Relaxed structures: P-6m2 LiPd(10-11) on P-31m CaSb2O6(11-20)

7 cells of LiPd(10-11) on 2 of CaSb2O6(11-20), with [2-1-1-3] along [0001]; the film is strained by +0.9% and −2.4% in the plane and +1.0% along its normal. The learned potential PET-MAD placed the film on the substrate, for up to three pairs of terminations. DFT then relaxed up to 6 Å on each side of the interface, with the rest of the substrate held and the rest of the film rigid, and the same atoms of each slab alone.

The interface (14 Ca, 42 Li, 84 O, 42 Pd and 28 Sb atoms), relaxed in r2SCAN+rVV10:
210
Lattice="4.9894 0 0 0 18.1966 0 0 0 43.2" pbc="T T F"
O 1.405 1.649 6.774
O 1.406 7.446 6.772
O 1.405 10.747 6.774
O 1.406 16.544 6.772
O 1.211 4.548 7.004
O 1.211 13.646 7.004
Ca 0.143 -0.002 7.734
Ca 0.143 9.097 7.734
Sb 2.191 3.011 7.76
Sb 2.193 6.086 7.758
Sb 2.191 12.109 7.76
Sb 2.193 15.184 7.758
O 3.436 4.547 8.22
O 3.436 13.646 8.22
O 3.523 1.754 8.68
O 3.524 7.341 8.68
O 3.523 10.853 8.68
O 3.524 16.44 8.68
O 1.326 2.902 9.522
O 1.325 6.196 9.52
O 1.326 12.001 9.522
O 1.325 15.294 9.52
O 1.399 0 9.699
O 1.399 9.098 9.699
Sb 2.5 1.523 10.378
Ca 4.902 4.549 10.383
Sb 2.499 7.574 10.377
Sb 2.5 10.621 10.378
Ca 4.902 13.647 10.383
Sb 2.499 16.672 10.377
O 3.602 -0.001 11.05
O 3.602 9.097 11.05
O 3.588 2.873 11.357
O 3.586 6.223 11.356
O 3.588 11.972 11.357
O 3.586 15.321 11.356
O 1.403 1.674 12.05
O 1.403 7.425 12.05
O 1.403 10.772 12.05
O 1.403 16.523 12.05
O 1.403 4.549 12.322
O 1.403 13.647 12.322
Ca 0 0 13.016
Sb 2.495 3.033 13.016
Sb 2.495 6.065 13.016
Ca 0 9.098 13.016
Sb 2.495 12.131 13.016
Sb 2.495 15.164 13.016
O 3.586 4.549 13.71
O 3.586 13.647 13.71
O 3.586 1.674 13.982
O 3.586 7.425 13.982
O 3.586 10.772 13.982
O 3.586 16.523 13.982
O 1.403 2.876 14.676
O 1.403 6.223 14.676
O 1.403 11.974 14.676
O 1.403 15.321 14.676
O 1.403 0 14.949
O 1.403 9.098 14.949
Sb 2.495 1.516 15.643
Ca 0 4.549 15.643
Sb 2.495 7.582 15.643
Sb 2.495 10.615 15.643
Ca 0 13.647 15.643
Sb 2.495 16.68 15.643
O 3.586 0 16.337
O 3.586 9.098 16.337
O 3.586 2.876 16.609
O 3.586 6.223 16.609
O 3.586 11.974 16.609
O 3.586 15.321 16.609
O 1.403 1.674 17.303
O 1.403 7.425 17.303
O 1.403 10.772 17.303
O 1.403 16.523 17.303
O 1.403 4.549 17.575
O 1.403 13.647 17.575
Ca 0 0 18.269
Sb 2.495 3.033 18.269
Sb 2.495 6.065 18.269
Ca 0 9.098 18.269
Sb 2.495 12.131 18.269
Sb 2.495 15.164 18.269
O 3.586 4.549 18.963
O 3.586 13.647 18.963
O 3.619 1.7 19.212
O 3.578 7.411 19.239
O 3.567 10.776 19.232
O 3.606 16.483 19.237
O 1.386 6.214 19.914
O 1.367 11.976 19.903
O 1.44 2.884 19.956
O 1.433 15.295 19.971
O 1.368 9.094 20.198
O 1.447 18.172 20.215
Sb 2.56 1.524 20.877
Ca 0.009 4.599 20.941
Sb 2.472 7.561 20.888
Sb 2.453 10.633 20.876
Ca 4.987 13.617 20.941
Sb 2.541 16.642 20.918
O 3.698 18.18 21.398
O 3.554 9.108 21.485
O 3.7 2.835 21.932
O 3.533 6.254 21.93
O 3.504 11.974 21.876
O 3.682 15.348 21.952
O 1.378 7.474 22.522
O 1.358 10.75 22.532
O 1.615 1.533 22.56
O 1.593 16.616 22.665
O 1.506 4.527 22.913
O 1.506 13.714 22.884
Ca 0.03 0.054 23.115
Ca 4.929 9.098 23.186
Sb 2.455 12.051 23.616
Sb 2.732 2.905 23.708
Sb 2.452 6.182 23.669
Sb 2.73 15.278 23.73
Li 0.283 3.79 24.077
O 3.743 4.696 24.231
O 3.772 13.509 24.203
Li 0.427 14.016 24.327
O 3.673 10.664 24.377
O 4.585 1.964 24.471
O 3.664 7.599 24.463
O 4.032 16.639 24.469
Li 2.792 9.198 24.997
Li 4.219 11.972 25.525
Li 1.02 1.641 25.601
Pd 0.758 6.877 25.623
Li 0.329 16.576 25.702
Li 3.317 7.1 26.176
Pd 1.495 12.178 26.16
Pd 1.952 14.82 26.202
Pd 2.819 17.429 26.21
Pd 3.543 1.869 26.342
Pd 0.625 9.552 26.317
Pd 4.126 4.586 26.377
Li 1.428 5.202 27.354
Li 2.597 10.377 27.673
Li 3.88 15.649 27.798
Li 4.622 0.157 27.853
Li 0.392 2.84 27.922
Li 1.675 7.801 27.922
Li 3.227 13.063 27.866
Pd 2.063 0.815 28.266
Pd 0.002 11.214 28.286
Pd 0.722 13.787 28.299
Pd 1.335 16.425 28.292
Pd 2.886 3.394 28.423
Pd 4.255 8.567 28.355
Pd 3.67 6.007 28.469
Li 3.834 1.707 30.012
Li 4.63 4.323 30.032
Li 0.989 9.535 29.987
Li 1.706 12.105 29.987
Li 2.38 14.712 30.014
Li 3.095 17.32 29.98
Li 0.324 6.899 30.058
Pd 3.461 10.242 30.35
Pd 4.866 15.422 30.336
Pd 1.333 2.403 30.382
Pd 2.07 5.018 30.39
Pd 2.757 7.646 30.394
Pd 4.18 12.834 30.351
Pd 0.591 18.026 30.358
Li 2.272 0.756 32.149
Li 2.984 3.356 32.149
Li 3.697 5.955 32.149
Li 4.41 8.555 32.149
Li 0.133 11.154 32.149
Li 0.846 13.754 32.149
Li 1.559 16.354 32.149
Pd 4.777 1.464 32.417
Pd 0.5 4.063 32.417
Pd 1.213 6.663 32.417
Pd 1.925 9.262 32.417
Pd 2.638 11.862 32.417
Pd 3.351 14.461 32.417
Pd 4.064 17.061 32.417
Li 1.385 2.4 34.242
Li 2.098 5 34.242
Li 2.811 7.599 34.242
Li 3.523 10.199 34.242
Li 4.236 12.798 34.242
Li 4.949 15.398 34.242
Li 0.672 17.997 34.242
Pd 3.226 0.499 34.48
Pd 3.939 3.099 34.48
Pd 4.652 5.698 34.48
Pd 0.375 8.298 34.48
Pd 1.088 10.898 34.48
Pd 1.801 13.497 34.48
Pd 2.514 16.096 34.48
Li 4.787 1.451 36.477
Pd 2.335 2.149 36.462
Li 0.51 4.05 36.477
Pd 3.048 4.748 36.462
Li 1.223 6.65 36.477
Pd 3.76 7.348 36.462
Li 1.936 9.249 36.477
Pd 4.473 9.947 36.462
Li 2.648 11.849 36.477
Pd 0.197 12.547 36.462
Li 3.361 14.448 36.477
Pd 0.909 15.146 36.462
Li 4.074 17.048 36.477
Pd 1.622 17.746 36.462

The strained slab of P-6m2 LiPd(10-11) alone (42 Li and 42 Pd atoms), relaxed in r2SCAN+rVV10:
84
Lattice="4.9894 0 0 0 18.1966 0 0 0 24" pbc="T T F"
Li 1.194 1.02 6.603
Li 1.907 3.621 6.607
Li 2.623 6.221 6.599
Li 3.338 8.818 6.611
Li 4.048 11.415 6.606
Li 4.758 14.015 6.605
Li 0.481 16.616 6.605
Pd 3.7 1.757 7.175
Pd 4.413 4.356 7.175
Pd 0.139 6.955 7.175
Pd 0.855 9.554 7.176
Pd 1.565 12.154 7.175
Pd 2.275 14.754 7.175
Pd 2.987 17.354 7.175
Li 4.644 0.086 8.834
Li 0.367 2.684 8.835
Li 1.081 5.284 8.835
Li 1.794 7.883 8.837
Li 2.507 10.483 8.837
Li 3.219 13.083 8.835
Li 3.931 15.682 8.835
Pd 2.106 0.805 9.154
Pd 2.819 3.404 9.155
Pd 3.532 6.004 9.154
Pd 4.247 8.603 9.155
Pd 4.959 11.202 9.154
Pd 0.681 13.802 9.154
Pd 1.393 16.402 9.154
Li 3.763 1.734 10.909
Li 4.476 4.334 10.909
Li 0.2 6.932 10.909
Li 0.913 9.532 10.91
Li 1.625 12.132 10.909
Li 2.338 14.732 10.909
Li 3.05 17.331 10.909
Pd 1.275 2.44 11.23
Pd 1.989 5.039 11.23
Pd 2.702 7.639 11.23
Pd 3.414 10.239 11.231
Pd 4.127 12.838 11.23
Pd 4.839 15.437 11.23
Pd 0.562 18.037 11.23
Li 2.196 0.768 13.012
Li 2.909 3.368 13.012
Li 3.622 5.967 13.012
Li 4.334 8.567 13.012
Li 0.058 11.166 13.012
Li 0.77 13.766 13.012
Li 1.483 16.366 13.012
Pd 4.701 1.476 13.28
Pd 0.424 4.075 13.28
Pd 1.137 6.675 13.28
Pd 1.85 9.274 13.28
Pd 2.563 11.874 13.28
Pd 3.275 14.473 13.28
Pd 3.988 17.073 13.28
Li 1.309 2.412 15.105
Li 2.022 5.012 15.105
Li 2.735 7.611 15.105
Li 3.448 10.211 15.105
Li 4.16 12.81 15.105
Li 4.873 15.41 15.105
Li 0.597 18.009 15.105
Pd 3.151 0.511 15.343
Pd 3.863 3.111 15.343
Pd 4.576 5.71 15.343
Pd 0.3 8.31 15.343
Pd 1.012 10.909 15.343
Pd 1.725 13.509 15.343
Pd 2.438 16.108 15.343
Li 4.711 1.463 17.34
Pd 2.259 2.161 17.326
Li 0.434 4.062 17.34
Pd 2.972 4.76 17.326
Li 1.147 6.662 17.34
Pd 3.685 7.36 17.326
Li 1.86 9.261 17.34
Pd 4.398 9.959 17.326
Li 2.573 11.861 17.34
Pd 0.121 12.559 17.326
Li 3.285 14.46 17.34
Pd 0.834 15.158 17.326
Li 3.998 17.06 17.34
Pd 1.547 17.758 17.326
